Relaxed structures from a DFT study of a Si dangling bond (backed by two O and one Si) near the interface of SiO2 on Si(001) (model 2)

They can include metastable forms and reference structures, such as a clean host or a free molecule. Learned potentials proposed many of the starting structures, and made any amorphous part.

A reaction's end (H6O84Si167, charge +1, net moment 1 μB), relaxed in HSE06:
257
Lattice="12.1738 0 0 0 12.1738 0 0.0833 -0.0539 29.9199" pbc="T T T"
H 12.107 8.154 0.08
Si 9.047 6.93 0.227
Si 7.024 10.737 0.546
Si 4.109 5.247 0.684
O 7.84 7.914 0.699
Si 0.932 0.395 0.836
O 8.598 5.56 0.958
Si 10.054 2.997 1.111
O 3.902 6.795 1.1
Si 11.144 7.737 1.11
H 3.525 1.217 1.18
Si 4.913 1.745 1.242
Si 0.013 4.087 1.232
O 2.04 11.417 1.182
Si 10.909 11.629 1.285
O 2.982 9.089 1.924
Si 7.309 8.84 1.955
Si 6.153 0.038 2.225
Si 1.129 2.327 2.306
Si 8.735 4.578 2.257
Si 4.743 3.748 2.38
Si 3.546 7.644 2.441
Si 9.921 1.136 2.502
Si 12.045 6.054 2.48
Si 10.987 9.636 2.484
Si 2.512 10.553 2.48
Si 5.593 7.999 3.537
Si 6.737 4.26 3.551
Si 9.024 9.181 3.641
Si 4.361 11.488 3.63
Si 7.929 0.65 3.652
Si 2.958 2.994 3.682
Si 1.788 6.66 3.717
Si 10.272 5.446 3.842
Si 0.626 10.209 3.849
Si 11.648 1.806 3.885
Si 6.133 6.116 4.907
Si 3.68 1.155 4.981
Si 7.307 2.466 5.003
Si 4.939 9.708 5.034
Si 8.489 10.985 5.034
Si 2.396 4.822 5.056
Si 9.636 7.34 5.054
Si 0.044 12.095 5.139
Si 10.976 3.645 5.172
Si 1.224 8.413 5.178
Si 4.29 5.47 6.312
Si 1.896 0.558 6.419
Si 5.486 1.822 6.357
Si 9.11 3.025 6.432
Si 7.852 6.696 6.418
Si 11.493 7.879 6.442
Si 3.099 9.086 6.415
Si 6.704 10.356 6.423
Si 10.334 11.532 6.416
Si 0.62 4.264 6.492
Si 6.092 0.006 7.749
Si 4.885 3.652 7.717
Si 3.681 7.258 7.748
Si 9.739 1.187 7.767
Si 1.256 2.389 7.772
Si 8.505 4.865 7.767
Si 12.149 6.081 7.82
Si 7.278 8.521 7.775
Si 10.938 9.717 7.788
Si 2.479 10.91 7.778
Si 7.922 0.58 9.113
Si 11.588 1.775 9.113
Si 3.071 3.035 9.113
Si 6.686 4.246 9.124
Si 1.83 6.714 9.122
Si 5.457 7.913 9.135
Si 9.104 9.116 9.131
Si 0.621 10.329 9.117
Si 4.288 11.57 9.123
Si 10.316 5.458 9.154
Si 2.446 4.87 10.448
Si 3.668 1.201 10.489
Si 7.29 2.388 10.459
Si 10.951 3.595 10.454
Si 6.104 6.095 10.47
Si 9.731 7.311 10.489
Si 1.226 8.529 10.507
Si 4.867 9.749 10.492
Si 8.527 10.941 10.49
Si 12.195 12.13 10.504
Si 9.119 2.958 11.801
Si 0.602 4.252 11.775
Si 4.27 5.485 11.806
Si 7.905 6.732 11.846
Si 11.543 7.944 11.848
Si 6.692 10.371 11.834
Si 1.859 0.567 11.865
Si 5.487 1.791 11.859
Si 3.037 9.191 11.865
Si 10.367 11.502 11.861
Si 1.25 2.442 13.12
Si 8.506 4.821 13.073
Si 12.125 6.069 13.113
Si 3.694 7.334 13.132
Si 9.714 1.133 13.194
Si 4.91 3.661 13.155
Si 7.355 8.603 13.208
Si 10.983 9.725 13.315
Si 2.429 10.948 13.341
Si 6.034 12.127 13.254
Si 11.599 1.797 14.429
Si 10.272 5.425 14.442
Si 1.793 6.749 14.361
Si 3.082 3.042 14.474
Si 6.742 4.266 14.511
Si 5.516 7.972 14.496
Si 7.877 0.515 14.581
Si 9.136 9.175 14.688
Si 4.268 11.505 14.737
Si 0.601 10.356 14.755
Si 2.559 4.991 15.656
Si 7.407 2.439 15.828
Si 10.974 3.6 15.752
Si 6.365 6.209 15.785
Si 9.406 7.116 15.839
Si 3.666 1.29 15.935
Si 12.152 0.154 15.999
Si 1.16 8.355 15.957
Si 4.863 9.577 16.105
Si 8.489 10.988 16.146
O 7.876 6.657 16.397
Si 0.618 4.488 16.911
Si 4.231 6.045 16.989
Si 11.485 7.29 17.101
Si 10.107 0.278 17.229
Si 5.565 1.992 17.172
Si 9.352 2.604 17.167
Si 1.795 0.932 17.322
Si 3.212 8.224 17.269
O 12.125 5.854 17.544
Si 6.747 9.971 17.534
O 5.329 3.356 18.02
O 5.997 0.856 18.233
H 2.172 11.985 18.217
Si 1.473 3.022 18.487
O 11.328 8.063 18.506
O 9.123 3.371 18.618
Si 4.287 4.414 18.659
O 2.996 8.495 18.874
O 2.912 3.617 18.98
Si 6.015 11.621 19.01
O 9.942 10.164 19.135
Si 7.286 8.411 19.349
O 8.836 7.868 19.411
Si 10.503 11.658 19.389
O 6.259 7.146 19.492
Si 10.254 8.645 19.536
O 4.535 11.374 19.62
O 0.503 2.974 19.777
O 12.069 11.704 19.841
O 4.892 4.949 20.053
Si 8.912 3.213 20.224
O 7.068 11.711 20.237
O 7.909 1.982 20.488
Si 2.939 8.313 20.486
O 9.647 0.06 20.635
Si 5.39 6.367 20.639
H 7.07 9.237 20.556
O 2.333 0.02 20.789
O 10.334 2.888 20.905
O 1.445 7.895 20.932
Si 8.126 0.471 21.012
O 8.258 4.496 20.967
O 4.076 7.258 20.98
O 10.987 8.659 20.96
Si 3.654 11.263 20.967
Si 11.912 2.775 21.178
O 3.24 9.727 21.182
Si 0.758 12.117 21.163
O 0.191 1.335 21.741
Si 12.204 7.91 21.72
O 11.713 6.38 21.821
O 6.321 5.988 21.913
O 4.542 11.697 22.232
O 0.115 3.864 22.287
Si 7.351 4.783 22.295
O 0.633 11 22.293
H 7.941 0.343 22.458
O 6.593 3.415 22.738
Si 12.004 5.29 22.961
O 0.129 8.645 23.166
O 8.254 5.214 23.573
Si 12.225 10.216 23.559
O 4.986 1.56 23.729
O 1.145 5.778 23.735
Si 4.607 0 23.768
O 10.713 10.74 23.806
O 10.81 5.296 24.029
Si 6.115 2.642 24.081
O 3.162 11.919 24.443
Si 9.419 4.791 24.622
O 5.723 11.385 24.613
O 7.332 1.868 24.832
O 9.548 3.181 24.757
O 8.211 10.625 24.79
O 0.976 10.501 24.86
O 3.226 5.224 25.033
O 5.604 6.346 24.963
O 6.325 8.869 24.969
Si 9.727 11.094 25.036
O 5.467 3.737 25.061
O 9.654 0.536 25.228
Si 1.643 5.401 25.207
Si 6.728 10.382 25.354
Si 8.831 1.915 25.451
Si 4.736 5.091 25.497
Si 2.387 10.984 25.498
O 0.971 3.979 25.638
Si 6.036 7.592 25.893
O 3.301 9.713 25.901
O 9.18 5.467 26.077
O 1.264 6.617 26.211
O 10.31 10.192 26.242
O 2.903 2.437 26.562
Si 1.378 2.907 26.788
O 7.355 7.235 26.753
O 0.442 1.562 26.859
O 4.836 7.897 26.928
O 2.133 11.758 26.889
O 8.764 2.206 27.037
O 6.657 10.543 26.984
O 4.734 5.139 27.114
H 3.621 2.632 27.168
Si 8.261 6.015 27.288
Si 3.719 8.989 27.293
O 12.013 8.504 27.516
Si 1.082 7.429 27.598
Si 11.126 9.876 27.585
Si 0.896 0.228 27.69
O 7.299 4.797 27.776
O 2.417 8.289 27.94
O 12.002 11.207 27.879
O 5.418 2.903 28.101
O 1.173 3.69 28.171
Si 5.764 4.493 28.156
O 5.48 0.277 28.293
O 4.417 10.03 28.334
Si 5.821 10.856 28.36
O 9.287 0.149 28.535
O 9.129 6.574 28.544
Si 8.864 1.71 28.552
O 0.907 6.279 28.746
O 10.005 9.784 28.778
Si 5.849 1.658 29.054
O 1.272 0.722 29.192
O 7.441 1.794 29.306
Si 1.303 4.795 29.314
O 9.85 2.643 29.429
O 5.474 5.111 29.612
Si 9.394 11.083 29.603
O 2.856 4.746 29.813

A reaction's end (H6O84Si167, charge +1, net moment 1 μB), relaxed in HSE06:
257
Lattice="12.1738 0 0 0 12.1738 0 0.0833 -0.0539 29.9199" pbc="T T T"
H 12.103 8.16 0.072
Si 9.047 6.937 0.227
Si 7.028 10.739 0.568
Si 4.111 5.247 0.686
O 7.836 7.917 0.692
Si 0.925 0.401 0.856
O 8.6 5.562 0.949
Si 10.057 3 1.116
O 3.901 6.798 1.084
Si 11.145 7.741 1.108
H 3.526 1.221 1.169
Si 4.913 1.751 1.244
Si 0.015 4.088 1.24
O 2.044 11.425 1.169
Si 10.907 11.632 1.294
O 2.991 9.095 1.902
Si 7.312 8.834 1.963
Si 6.152 0.047 2.232
Si 1.131 2.332 2.316
Si 8.736 4.583 2.251
Si 4.743 3.753 2.382
Si 3.548 7.649 2.428
Si 9.922 1.143 2.506
Si 12.047 6.061 2.478
Si 10.991 9.638 2.484
Si 2.516 10.556 2.467
Si 6.74 4.264 3.547
Si 5.59 7.999 3.524
Si 9.03 9.18 3.634
Si 4.358 11.488 3.623
Si 7.931 0.655 3.651
Si 2.961 2.997 3.685
Si 1.796 6.669 3.705
Si 10.273 5.452 3.834
Si 0.638 10.21 3.835
Si 11.649 1.808 3.889
Si 6.134 6.119 4.901
Si 3.682 1.155 4.975
Si 7.31 2.471 4.998
Si 2.395 4.831 5.048
Si 4.943 9.71 5.026
Si 8.494 10.986 5.024
Si 9.639 7.344 5.05
Si 0.052 12.096 5.128
Si 10.974 3.65 5.165
Si 1.227 8.419 5.17
Si 5.489 1.82 6.349
Si 4.294 5.47 6.302
Si 1.899 0.551 6.41
Si 9.115 3.026 6.426
Si 7.859 6.694 6.406
Si 11.505 7.878 6.427
Si 3.107 9.083 6.402
Si 6.709 10.352 6.408
Si 10.34 11.53 6.399
Si 0.623 4.263 6.481
Si 6.1 0.004 7.734
Si 4.885 3.65 7.707
Si 3.685 7.259 7.737
Si 9.745 1.184 7.752
Si 1.256 2.386 7.755
Si 8.507 4.865 7.759
Si 12.15 6.082 7.807
Si 7.284 8.521 7.764
Si 10.944 9.72 7.77
Si 2.488 10.91 7.765
Si 7.929 0.574 9.097
Si 11.593 1.767 9.1
Si 3.071 3.024 9.097
Si 6.694 4.238 9.109
Si 10.33 5.451 9.139
Si 1.839 6.704 9.107
Si 5.469 7.904 9.12
Si 9.118 9.11 9.109
Si 0.627 10.322 9.099
Si 4.296 11.561 9.108
Si 7.298 2.38 10.445
Si 10.96 3.589 10.44
Si 2.443 4.857 10.431
Si 3.671 1.193 10.473
Si 6.106 6.085 10.456
Si 9.741 7.309 10.467
Si 1.232 8.525 10.487
Si 4.874 9.744 10.47
Si 8.538 10.936 10.47
Si 0.029 12.124 10.488
Si 5.492 1.783 11.838
Si 9.133 2.953 11.779
Si 0.611 4.235 11.77
Si 4.276 5.457 11.78
Si 7.926 6.718 11.817
Si 11.555 7.926 11.834
Si 3.049 9.175 11.843
Si 6.704 10.357 11.809
Si 10.374 11.494 11.846
Si 1.863 0.555 11.851
Si 1.259 2.426 13.119
Si 4.91 3.643 13.147
Si 8.524 4.817 13.052
Si 12.131 6.055 13.106
Si 3.677 7.305 13.091
Si 9.733 1.135 13.173
Si 7.362 8.587 13.173
Si 6.041 12.115 13.221
Si 11.002 9.716 13.295
Si 2.431 10.933 13.319
Si 11.608 1.786 14.43
Si 10.283 5.408 14.439
Si 1.808 6.713 14.353
Si 5.525 7.905 14.428
Si 7.877 0.537 14.534
Si 3.097 3.012 14.475
Si 6.761 4.263 14.471
Si 9.148 9.144 14.656
Si 4.275 11.498 14.702
Si 0.614 10.335 14.751
Si 2.548 4.952 15.659
Si 7.418 2.455 15.798
Si 10.981 3.587 15.761
Si 6.371 6.183 15.764
Si 9.418 7.101 15.832
Si 3.68 1.261 15.949
Si 1.169 8.326 15.943
Si 12.173 0.141 15.995
Si 4.827 9.514 15.996
Si 8.549 11.027 16.071
O 7.873 6.666 16.404
Si 0.621 4.463 16.933
Si 4.25 5.988 16.974
Si 5.594 1.997 17.143
Si 11.499 7.269 17.104
Si 10.13 0.285 17.233
Si 9.347 2.6 17.157
Si 3.223 8.166 17.245
Si 6.879 9.703 17.222
Si 1.806 0.912 17.339
O 12.128 5.833 17.562
O 6.181 0.808 18.127
O 5.319 3.263 18.125
H 2.153 11.958 18.239
H 6.029 10.566 18.347
Si 1.469 2.998 18.511
O 11.346 8.036 18.52
O 9.069 3.349 18.615
Si 4.285 4.388 18.676
O 3.031 8.48 18.848
O 2.895 3.624 19.017
O 9.959 10.143 19.128
Si 5.95 11.843 19.192
Si 7.352 8.366 19.279
Si 10.513 11.642 19.384
O 8.882 7.841 19.506
O 6.318 7.153 19.569
Si 10.306 8.64 19.562
O 4.461 11.749 19.718
O 0.506 2.89 19.808
O 12.067 11.7 19.874
O 4.877 4.977 20.059
Si 8.877 3.207 20.219
O 7.077 11.679 20.299
O 7.903 1.946 20.512
Si 2.974 8.36 20.463
O 9.654 0.022 20.644
Si 5.388 6.373 20.676
O 2.268 0.111 20.911
O 10.305 2.915 20.895
O 8.2 4.479 20.958
O 4.108 7.317 20.993
O 1.494 7.965 20.96
O 11.041 8.693 20.979
Si 3.597 11.382 21.048
Si 8.166 0.458 21.066
O 3.298 9.813 21.067
Si 11.877 2.77 21.195
Si 0.688 12.133 21.232
Si 0.076 7.932 21.746
O 0.066 1.324 21.81
O 11.766 6.4 21.809
O 6.294 5.973 21.955
O 0.102 3.876 22.274
Si 7.326 4.762 22.312
O 0.609 10.986 22.332
O 4.515 11.709 22.314
H 7.98 0.323 22.508
O 6.572 3.39 22.745
Si 12.009 5.302 22.958
O 0.148 8.636 23.206
O 8.243 5.189 23.574
Si 12.212 10.204 23.609
O 1.144 5.773 23.748
O 4.968 1.575 23.793
O 10.693 10.715 23.829
Si 4.587 0.018 23.854
O 10.791 5.317 23.997
Si 6.114 2.648 24.116
O 3.135 11.934 24.502
Si 9.421 4.789 24.623
O 5.71 11.403 24.678
O 7.344 1.875 24.839
O 9.565 3.18 24.756
O 8.195 10.637 24.812
O 0.96 10.506 24.903
O 3.219 5.209 25.043
O 5.577 6.367 24.969
O 6.309 8.882 24.982
O 5.49 3.764 25.081
Si 9.715 11.089 25.064
O 9.659 0.535 25.23
Si 1.638 5.396 25.225
Si 6.72 10.385 25.398
Si 8.845 1.918 25.462
Si 4.73 5.103 25.516
O 0.956 3.975 25.643
Si 2.371 10.983 25.552
Si 6.027 7.601 25.907
O 3.292 9.712 25.929
O 9.182 5.47 26.072
O 1.264 6.618 26.22
O 10.297 10.186 26.264
O 2.897 2.444 26.553
O 7.357 7.235 26.741
Si 1.37 2.903 26.793
O 0.436 1.556 26.86
O 2.125 11.752 26.941
O 8.781 2.211 27.043
O 4.837 7.905 26.953
O 6.662 10.524 27.023
O 4.731 5.15 27.128
H 3.606 2.617 27.179
Si 8.261 6.017 27.289
Si 3.717 8.99 27.325
O 12.012 8.505 27.522
Si 1.077 7.426 27.614
Si 11.117 9.872 27.609
Si 0.877 0.234 27.719
O 7.297 4.798 27.765
O 11.986 11.21 27.892
O 2.413 8.283 27.959
O 5.418 2.902 28.095
O 1.172 3.688 28.173
Si 5.765 4.491 28.163
O 5.487 0.276 28.298
O 4.413 10.035 28.359
Si 5.823 10.854 28.399
O 9.279 0.146 28.535
O 9.128 6.58 28.539
Si 8.869 1.71 28.561
O 0.9 6.27 28.75
O 9.996 9.78 28.796
Si 5.85 1.662 29.059
O 1.244 0.746 29.209
O 7.442 1.807 29.302
Si 1.305 4.787 29.324
O 9.859 2.641 29.43
O 5.483 5.104 29.619
Si 9.389 11.088 29.618
O 2.865 4.742 29.802
